Relaxed surfaces of CoTc3 (R-3m)

Miller indices refer to the conventional cell with roughly a = 5.3 Å, c = 19.3 Å. A slab's termination, or an adsorbate's site, needn't be the most stable one. Unless it was free, the lattice is the bulk crystal's, which may come from another functional.

A (0001) slab (6 Co and 18 Tc atoms, net moment 5.9 μB), relaxed in r2SCAN with the first 8 atoms held:
24
Lattice="5.3242 0 0 -2.6621 4.6109 0 0 0 25.163" pbc="T T F"
Co 0 0 11.507
Tc -1.321 2.311 11.488
Tc 1.321 2.311 11.488
Tc 0 4.599 11.488
Tc 1.331 0.768 13.656
Tc 3.993 0.768 13.656
Co 0 3.074 13.656
Tc 2.662 3.074 13.656
Co 0 0 7.198
Tc 2.662 0.008 7.283
Tc 1.338 2.302 7.283
Tc 3.986 2.302 7.283
Tc 1.324 0.765 9.305
Tc 4 0.765 9.305
Co 0 3.074 9.306
Tc 2.662 3.082 9.305
Tc 0 1.547 15.882
Co 2.662 1.537 15.861
Tc -1.322 3.837 15.882
Tc 1.322 3.837 15.882
Tc 1.324 0.765 17.895
Tc 4 0.765 17.895
Co 0 3.074 17.92
Tc 2.662 3.082 17.895

A (01-12) slab (9 Co and 27 Tc atoms, net moment 7.5 μB), relaxed in r2SCAN with the first 12 atoms held:
36
Lattice="5.3242 0 0 0 7.1321 0 0 0 25.3203" pbc="T T F"
Tc 1.342 2.86 11.381
Tc 3.983 2.86 11.381
Tc 0 5.145 11.627
Co 2.662 5.145 11.627
Tc 1.342 0.297 11.873
Tc 3.983 0.297 11.873
Tc 0 1.859 13.477
Co 2.662 1.881 13.475
Tc 1.331 4.151 13.707
Tc 3.993 4.151 13.707
Co 0 6.421 13.94
Tc 2.662 6.444 13.937
Tc 1.318 4.842 7.305
Tc 4.006 4.842 7.305
Tc 2.662 0.057 7.541
Co 0 7.097 7.456
Tc 1.274 2.301 7.714
Tc 4.05 2.301 7.714
Tc 2.662 3.847 9.305
Co 0 3.903 9.325
Tc 1.36 6.145 9.498
Tc 3.965 6.145 9.498
Tc 0 1.339 9.742
Co 2.662 1.286 9.743
Tc 1.33 0.878 15.572
Tc 3.994 0.878 15.572
Tc 2.662 3.135 15.841
Co 0 3.171 15.828
Tc 1.312 5.429 16.043
Tc 4.013 5.429 16.043
Co 0 7.023 17.583
Tc 2.662 6.987 17.651
Tc 1.328 2.17 17.785
Tc 3.997 2.17 17.785
Tc 0 4.429 17.995
Co 2.662 4.459 18.047

A (10-11) slab (18 Co and 54 Tc atoms, net moment 13.5 μB), relaxed in r2SCAN:
72
Lattice="5.3242 0 0 0 13.2334 0 0 0 27.8942" pbc="T T F"
Co 0 0.09 7.342
Tc 2.662 0.065 7.391
Tc 0 2.546 8.243
Co 2.662 2.429 8.346
Co 0 9.101 8.296
Tc 2.662 9.11 8.272
Tc 1.361 4.641 8.53
Tc 3.963 4.641 8.53
Tc 1.325 11.354 8.457
Tc 3.999 11.354 8.457
Tc 1.35 7.168 9.44
Tc 3.975 7.168 9.44
Tc 1.347 0.522 9.5
Tc 3.978 0.522 9.5
Tc 1.332 9.577 10.435
Tc 3.993 9.577 10.435
Tc 1.328 3.032 10.459
Tc 3.997 3.032 10.459
Tc 0 5.214 10.7
Co 2.662 5.224 10.727
Co 0 11.834 10.703
Tc 2.662 11.845 10.683
Tc 2.662 7.68 11.623
Co 2.662 1.076 11.715
Co 0 7.695 11.678
Tc 0 1.066 11.792
Co 0 3.514 12.707
Tc 2.662 3.541 12.709
Co 2.662 10.127 12.677
Tc 0 10.151 12.711
Tc 1.316 5.741 12.955
Tc 4.008 5.741 12.955
Tc 1.339 12.385 12.955
Tc 3.985 12.385 12.955
Tc 1.328 8.245 13.934
Tc 3.996 8.245 13.934
Tc 1.328 1.585 13.96
Tc 3.996 1.585 13.96
Tc 1.316 4.089 14.939
Tc 4.008 4.089 14.939
Tc 1.339 10.679 14.939
Tc 3.985 10.679 14.939
Co 0 6.316 15.187
Tc 2.662 6.289 15.185
Tc 0 12.912 15.183
Co 2.662 12.936 15.218
Tc 0 8.764 16.102
Co 0 2.134 16.217
Co 2.662 8.754 16.179
Tc 2.662 2.149 16.272
Tc 0 4.615 17.194
Co 2.662 4.606 17.167
Co 0 11.229 17.192
Tc 2.662 11.218 17.212
Tc 1.328 6.798 17.435
Tc 3.997 6.798 17.435
Tc 1.332 0.253 17.46
Tc 3.993 0.253 17.46
Tc 1.347 9.307 18.394
Tc 3.978 9.307 18.394
Tc 1.35 2.661 18.454
Tc 3.975 2.661 18.454
Tc 1.361 5.189 19.364
Tc 3.963 5.189 19.364
Tc 1.325 11.709 19.437
Tc 3.999 11.709 19.437
Co 2.662 7.401 19.548
Co 0 0.728 19.599
Tc 2.662 0.72 19.622
Tc 0 7.284 19.651
Tc 2.662 9.765 20.503
Co 0 9.74 20.552

A (02-21) slab (15 Co and 45 Tc atoms, net moment 13.6 μB), relaxed in r2SCAN:
60
Lattice="5.3242 0 0 -2.6621 12.9629 0 0 0 24.6328" pbc="T T F"
Tc 0 1.94 7.321
Co 2.662 1.918 7.335
Tc -1.319 8.453 7.315
Tc 1.318 8.453 7.315
Co 2.662 6.226 7.802
Tc -1.348 12.678 7.824
Tc 1.348 12.679 7.824
Tc 0 6.27 7.854
Tc 1.347 3.984 8.225
Tc 3.977 3.984 8.224
Tc 0 10.426 8.274
Co 2.662 10.453 8.258
Tc 1.334 1.656 9.507
Tc 3.991 1.656 9.507
Co 0 8.135 9.501
Tc 2.662 8.194 9.461
Tc 1.322 5.922 10.035
Tc 4.002 5.922 10.035
Co 0 12.427 10.041
Tc 2.662 12.425 10.011
Tc 0 3.707 10.506
Co 2.662 3.716 10.503
Tc -1.309 10.168 10.516
Tc 1.309 10.168 10.517
Co 0 1.402 11.801
Tc 2.662 1.433 11.812
Tc -1.309 7.907 11.837
Tc 1.309 7.907 11.837
Co 0 5.661 12.316
Tc 2.662 5.661 12.316
Tc -1.331 12.143 12.316
Tc 1.331 12.143 12.316
Tc 1.309 3.416 12.795
Tc 4.016 3.416 12.796
Co 0 9.921 12.832
Tc 2.662 9.89 12.82
Tc 1.309 1.154 14.116
Tc 4.015 1.154 14.116
Tc 0 7.616 14.127
Co 2.662 7.607 14.13
Tc 1.322 5.401 14.598
Tc 4.002 5.401 14.598
Tc 0 11.86 14.622
Co 2.662 11.859 14.592
Co 0 3.188 15.132
Tc -1.334 9.667 15.126
Tc 1.333 9.667 15.126
Tc 2.662 3.129 15.172
Tc 0 0.897 16.359
Co 2.662 0.87 16.375
Tc -1.347 7.339 16.408
Tc 1.347 7.339 16.409
Tc 0 5.053 16.779
Co 2.662 5.097 16.83
Tc -1.314 11.607 16.809
Tc 1.314 11.607 16.809
Tc 1.319 2.87 17.318
Tc 4.006 2.87 17.317
Tc 0 9.383 17.311
Co 2.662 9.405 17.298
